Relaxed surfaces of Sr2LaN2 (R-3m)

Miller indices refer to the conventional cell with roughly a = 3.8 Å, c = 30.2 Å. A slab's termination, or an adsorbate's site, needn't be the most stable one. Unless it was free, the lattice is the bulk crystal's, which may come from another functional.

A (0001) slab (1 La, 2 N and 2 Sr atoms), relaxed in RPBE:
5
Lattice="3.7584 0 0 -1.8792 3.2549 0 0 0 21.4915" pbc="T T F"
Sr 0 0 7.79
N 1.879 1.085 9.194
La 0 2.17 10.746
N 0 0 12.298
Sr 1.879 1.085 13.701

A (0001) slab with H added as an adsorbate (1 H, 3 La, 6 N and 6 Sr atoms), relaxed in RPBE with the first 9 atoms held:
16
Lattice="0 6.5098 0 -5.6376 3.2549 0 0 0 21.4915" pbc="T T F"
Sr 0 0 6.54
Sr -1.879 3.255 6.54
Sr -3.758 6.51 6.54
N -1.879 1.085 7.944
N -3.758 4.34 7.944
N 0 4.34 7.944
La -3.758 2.17 9.496
La 0 2.17 9.496
La -1.879 5.425 9.496
N -5.63 3.251 11.017
N -1.887 3.251 11.017
N -3.758 6.518 11.017
Sr -1.942 1.121 12.447
Sr -3.758 4.267 12.447
Sr -5.575 7.631 12.447
H -3.758 2.17 13.768

A (0001) slab with H added as an adsorbate (1 H, 3 La, 6 N and 6 Sr atoms), relaxed in RPBE with the first 9 atoms held:
16
Lattice="0 6.5098 0 -5.6376 3.2549 0 0 0 21.4915" pbc="T T F"
Sr 0 0 6.54
Sr -1.879 3.255 6.54
Sr -3.758 6.51 6.54
N -1.879 1.085 7.944
N -3.758 4.34 7.944
N 0 4.34 7.944
La -3.758 2.17 9.496
La 0 2.17 9.496
La -1.879 5.425 9.496
N -3.758 6.511 10.854
N -0.001 0.002 11.145
N -1.878 3.257 11.145
Sr -3.758 4.423 12.456
Sr -5.56 7.555 12.455
Sr -1.956 7.555 12.455
H -3.758 6.508 13.901

A (0001) slab with OH added as an adsorbate (1 H, 3 La, 6 N, 1 O and 6 Sr atoms), relaxed in RPBE with the first 9 atoms held:
17
Lattice="0 6.5098 0 -5.6376 3.2549 0 0 0 21.4915" pbc="T T F"
Sr 0 0 6.54
Sr -1.879 3.255 6.54
Sr -3.758 6.51 6.54
N -1.879 1.085 7.944
N -3.758 4.34 7.944
N 0 4.34 7.944
La -3.758 2.17 9.496
La 0 2.17 9.496
La -1.879 5.425 9.496
N 0 0.014 10.996
N -1.867 3.248 10.996
N -3.77 6.503 10.996
Sr -1.814 1.122 12.455
Sr 0 4.265 12.455
Sr -3.823 4.377 12.455
O 0 2.17 13.887
H 0 2.17 14.856

A (0001) slab with OH added as an adsorbate (1 H, 3 La, 6 N, 1 O and 6 Sr atoms), relaxed in RPBE with the first 9 atoms held:
17
Lattice="0 6.5098 0 -5.6376 3.2549 0 0 0 21.4915" pbc="T T F"
Sr 0 0 6.54
Sr -1.879 3.255 6.54
Sr -3.758 6.51 6.54
N -1.879 1.085 7.944
N -3.758 4.34 7.944
N 0 4.34 7.944
La -3.758 2.17 9.496
La 0 2.17 9.496
La -1.879 5.425 9.496
N 0 0 10.828
N -1.879 3.255 11.109
N -3.758 6.509 11.109
Sr -1.81 1.045 12.458
Sr -3.827 4.3 12.458
Sr 0 4.419 12.458
O 0 6.509 13.94
H 0.001 6.508 14.908

A (0001) slab with N added as an adsorbate (3 La, 7 N and 6 Sr atoms), relaxed in RPBE with the first 9 atoms held:
16
Lattice="0 6.5098 0 -5.6376 3.2549 0 0 0 21.4915" pbc="T T F"
Sr 0 0 6.54
Sr -1.879 3.255 6.54
Sr -3.758 6.51 6.54
N -1.879 1.085 7.944
N -3.758 4.34 7.944
N 0 4.34 7.944
La -3.758 2.17 9.496
La 0 2.17 9.496
La -1.879 5.425 9.496
N -0.014 0.008 10.873
N -1.865 3.263 10.873
N -3.758 6.493 10.873
Sr -1.964 1.134 12.456
Sr -3.758 4.241 12.456
Sr -5.553 7.644 12.456
N -3.758 2.169 13.614

A (0001) slab with N added as an adsorbate (3 La, 7 N and 6 Sr atoms), relaxed in RPBE with the first 9 atoms held:
16
Lattice="0 6.5098 0 -5.6376 3.2549 0 0 0 21.4915" pbc="T T F"
Sr 0 0 6.54
Sr -1.879 3.255 6.54
Sr -3.758 6.51 6.54
N -1.879 1.085 7.944
N -3.758 4.34 7.944
N 0 4.34 7.944
La -3.758 2.17 9.496
La 0 2.17 9.496
La -1.879 5.425 9.496
N -3.758 6.51 10.823
N 0 -0.001 10.969
N -1.879 3.254 10.969
Sr -3.758 4.348 12.467
Sr -5.63 7.59 12.467
Sr -1.886 7.59 12.467
N -3.758 6.509 13.523

A (0001) slab with C added as an adsorbate (1 C, 3 La, 6 N and 6 Sr atoms), relaxed in RPBE with the first 9 atoms held:
16
Lattice="0 6.5098 0 -5.6376 3.2549 0 0 0 21.4915" pbc="T T F"
Sr 0 0 6.54
Sr -1.879 3.255 6.54
Sr -3.758 6.51 6.54
N -1.879 1.085 7.944
N -3.758 4.34 7.944
N 0 4.34 7.944
La -3.758 2.17 9.496
La 0 2.17 9.496
La -1.879 5.425 9.496
N -0.012 0.007 10.93
N -1.867 3.262 10.93
N -3.758 6.496 10.93
Sr -1.923 1.11 12.46
Sr -3.758 4.289 12.46
Sr -5.594 7.62 12.46
C -3.758 2.17 13.955

A (0001) slab with C added as an adsorbate (1 C, 3 La, 6 N and 6 Sr atoms), relaxed in RPBE with the first 9 atoms held:
16
Lattice="0 6.5098 0 -5.6376 3.2549 0 0 0 21.4915" pbc="T T F"
Sr 0 0 6.54
Sr -1.879 3.255 6.54
Sr -3.758 6.51 6.54
N -1.879 1.085 7.944
N -3.758 4.34 7.944
N 0 4.34 7.944
La -3.758 2.17 9.496
La 0 2.17 9.496
La -1.879 5.425 9.496
N -3.495 6.358 10.963
N -0.219 0.205 11.08
N -2.166 3.342 11.08
C -4.425 6.895 11.645
Sr -1.979 1.37 12.516
Sr -4.055 4.283 12.516
Sr -0.607 4.69 12.783

A (0001) slab with O added as an adsorbate (3 La, 6 N, 1 O and 6 Sr atoms), relaxed in RPBE with the first 9 atoms held:
16
Lattice="0 6.5098 0 -5.6376 3.2549 0 0 0 21.4915" pbc="T T F"
Sr 0 0 6.54
Sr -1.879 3.255 6.54
Sr -3.758 6.51 6.54
N -1.879 1.085 7.944
N -3.758 4.34 7.944
N 0 4.34 7.944
La -3.758 2.17 9.496
La 0 2.17 9.496
La -1.879 5.425 9.496
N -0.004 0.002 10.912
N -1.875 3.257 10.911
N -3.758 6.505 10.911
Sr -2.001 1.155 12.448
Sr -3.758 4.199 12.448
Sr -5.516 7.665 12.448
O -3.758 2.17 13.588

A (0001) slab with O added as an adsorbate (3 La, 6 N, 1 O and 6 Sr atoms), relaxed in RPBE with the first 9 atoms held:
16
Lattice="0 6.5098 0 -5.6376 3.2549 0 0 0 21.4915" pbc="T T F"
Sr 0 0 6.54
Sr -1.879 3.255 6.54
Sr -3.758 6.51 6.54
N -1.879 1.085 7.944
N -3.758 4.34 7.944
N 0 4.34 7.944
La -3.758 2.17 9.496
La 0 2.17 9.496
La -1.879 5.425 9.496
N 0 0 10.636
N -1.879 3.255 11.08
N -3.758 6.51 11.08
Sr -1.765 1.019 12.466
Sr -3.873 4.274 12.466
Sr 0 4.472 12.466
O 0 0 13.658
